Relaxed point defects in AlRuO4 (P21/c)

Each is one defect in a periodic cell, named by the atoms that it adds and removes. Nearby atoms may have rearranged, and its site needn't be the most stable one. Unless it was free, the lattice is the bulk crystal's, which may come from another functional.

One O vacancy (Al16O63Ru16, net moment 2 μB), relaxed in r2SCAN:
95
Lattice="-2.1673 -8.9885 4.8998 0 -17.9769 0 15.0207 17.9769 -9.8332" pbc="T T T"
Al 14.989 13.518 -9.794
O 13.955 -1.28 -9.028
O 13.946 3.072 -9.015
O 13.877 12.144 -9.046
O 12.443 -3.093 -8.093
O 12.498 1.371 -8.081
O 12.417 5.863 -8.125
O 12.418 10.377 -8.102
Ru 11.275 0.007 -7.37
Al 13.953 6.702 -7.423
Al 13.92 11.227 -7.371
Ru 11.289 13.492 -7.383
Al 13.762 2.459 -7.26
O 12.799 8.028 -6.741
O 12.808 -5.388 -6.607
O 12.799 -0.887 -6.619
O 12.747 3.693 -6.546
O 11.377 9.817 -5.656
O 11.347 -3.65 -5.642
O 11.355 0.883 -5.65
O 11.317 5.408 -5.644
Al 12.894 8.788 -5.145
Al 7.506 -8.977 -4.904
Ru 10.21 -6.761 -4.932
Ru 10.193 -2.254 -4.94
Al 7.525 0.002 -4.888
Ru 10.183 2.256 -4.916
Ru 10.166 6.772 -4.922
O 6.374 -10.347 -4.152
O 9.023 -9.836 -4.19
O 6.375 -5.864 -4.159
O 9.037 -5.373 -4.184
O 11.736 -1.377 -4.207
O 9.023 -0.868 -4.21
O 6.38 3.137 -4.163
O 9.023 3.639 -4.203
O 6.373 -1.363 -4.147
O 4.91 -12.098 -3.182
O 7.557 -8.086 -3.22
O 4.867 -7.609 -3.17
O 7.535 -3.601 -3.249
O 4.896 -3.107 -3.183
O 7.551 0.9 -3.22
O 4.912 1.391 -3.179
O 7.57 5.377 -3.236
Al 6.451 -11.272 -2.489
Al 6.429 -6.741 -2.459
Ru 3.756 -4.507 -2.457
Ru 9.038 -4.443 -2.472
Al 6.398 -2.233 -2.45
Ru 9.06 -0.005 -2.496
Ru 3.845 -9.038 -2.4
Al 6.425 2.255 -2.449
O 7.937 -10.373 -1.756
O 7.907 -1.367 -1.767
O 5.298 -14.378 -1.71
O 5.341 -9.893 -1.66
O 7.921 -5.853 -1.741
O 5.293 -5.39 -1.709
O 5.275 -0.873 -1.7
O 7.951 3.1 -1.742
O 6.478 -12.133 -0.79
O 6.485 -7.627 -0.774
O 6.445 -3.122 -0.804
O 6.481 1.353 -0.773
O 1.091 -16.655 -0.701
O 3.829 -12.626 -0.741
O 3.885 -8.14 -0.685
O 3.808 -3.652 -0.739
O 3.822 0.859 -0.726
Ru 2.671 -15.733 -0.002
Al 0.003 -13.499 0.005
Al 5.357 -13.495 -0.039
Ru 2.667 -11.233 -0.006
Ru 2.708 -6.76 -0.013
Al 5.364 -4.466 -0.034
Ru 2.658 -2.237 -0.008
O 1.497 -18.811 0.724
O 1.529 -14.334 0.707
O 1.512 -9.838 0.716
O 1.509 -5.363 0.699
O 0.037 -12.621 1.687
O 0.04 -8.094 1.682
O 0.055 -3.597 1.707
Al -1.076 -20.197 2.433
Ru 1.58 -8.985 2.443
Ru 1.588 -4.507 2.433
O 0.436 -14.953 3.102
O 0.439 -19.325 3.166
O 0.417 -10.375 3.157
O 0.421 -5.902 3.173
O -1.001 -16.644 4.049
O -1.032 -21.095 4.139
O -1.048 -12.103 4.148
Al -2.158 -17.964 4.888

One Al vacancy (Al15O64Ru16), relaxed in r2SCAN:
95
Lattice="-2.1673 -8.9885 4.8998 0 -17.9769 0 15.0207 17.9769 -9.8332" pbc="T T T"
O 13.901 3.116 -9.057
O 13.9 7.61 -9.098
O 12.415 -3.139 -8.073
O 12.45 1.372 -8.089
O 12.433 5.853 -8.123
O 12.437 10.377 -8.102
Ru 11.27 0.002 -7.373
Al 13.951 11.284 -7.422
Al 13.895 2.306 -7.34
Ru 11.322 8.975 -7.327
O 12.751 8.036 -6.839
O 12.804 -5.394 -6.618
O 12.808 -0.894 -6.624
O 12.795 3.626 -6.61
O 11.344 0.865 -5.65
O 11.336 5.376 -5.666
O 11.266 9.895 -5.717
O 11.339 -3.645 -5.648
Al 7.511 -8.988 -4.915
Ru 10.217 -6.788 -4.943
Al 7.513 -4.508 -4.915
Ru 10.169 -2.241 -4.928
Al 7.511 0 -4.915
Ru 10.172 2.249 -4.932
Ru 10.209 6.758 -4.907
O 6.394 -10.348 -4.166
O 9.022 -9.85 -4.199
O 6.38 -5.855 -4.164
O 9.026 -5.369 -4.196
O 9.02 -0.861 -4.207
O 6.39 3.126 -4.153
O 11.713 3.156 -4.193
O 9.013 3.62 -4.196
O 11.639 7.545 -4.154
O 6.381 -1.362 -4.15
O 4.935 -12.104 -3.191
O 7.564 -8.101 -3.221
O 4.915 -7.612 -3.185
O 7.558 -3.606 -3.226
O 4.923 -3.113 -3.18
O 7.592 0.87 -3.203
O 4.923 1.382 -3.176
O 7.56 5.378 -3.219
Ru 9.085 -13.485 -2.469
Al 6.419 -11.222 -2.473
Al 6.422 -6.74 -2.48
Ru 9.089 -4.498 -2.489
Al 6.433 -2.25 -2.451
Al 6.436 2.233 -2.459
Ru 3.77 4.497 -2.463
Ru 3.765 -4.49 -2.442
O 7.931 -10.37 -1.755
O 7.931 -5.876 -1.752
O 5.295 -14.367 -1.713
O 5.262 -9.858 -1.729
O 5.296 -5.383 -1.707
O 7.94 -1.376 -1.747
O 5.289 -0.888 -1.711
O 7.92 3.116 -1.741
O 1.217 -16.533 -0.776
O 6.465 -12.114 -0.779
O 6.474 -7.627 -0.781
O 6.473 -3.134 -0.77
O 6.46 1.36 -0.766
O 3.841 -12.608 -0.735
O 1.141 -12.144 -0.739
O 3.834 -8.127 -0.725
O 1.122 -7.61 -0.733
O 3.828 -3.62 -0.735
O 3.832 0.863 -0.732
Ru 2.646 -15.746 -0.025
Al -0.001 -13.508 0.002
Ru 2.682 -11.237 0
Al 0 -8.988 0.001
Ru 2.686 -6.747 -0.004
Al 0.002 -4.469 0
Al 5.343 -4.479 -0.018
Ru 2.637 -2.2 0.011
O 1.519 -14.365 0.734
O 1.51 -9.853 0.719
O 1.516 -5.343 0.717
O 1.588 -18.883 0.785
O 0.059 -12.615 1.678
O 0.045 -8.093 1.693
O 0.051 -3.595 1.687
O 0.104 -17.025 1.908
Ru 1.532 -17.964 2.396
Al -1.041 -11.294 2.409
Ru 1.585 -8.99 2.441
Al -1.096 -20.272 2.489
O 0.44 -5.85 3.141
O 0.417 -19.365 3.17
O 0.421 -14.841 3.191
O 0.404 -10.36 3.157
O -1.047 -12.104 4.125
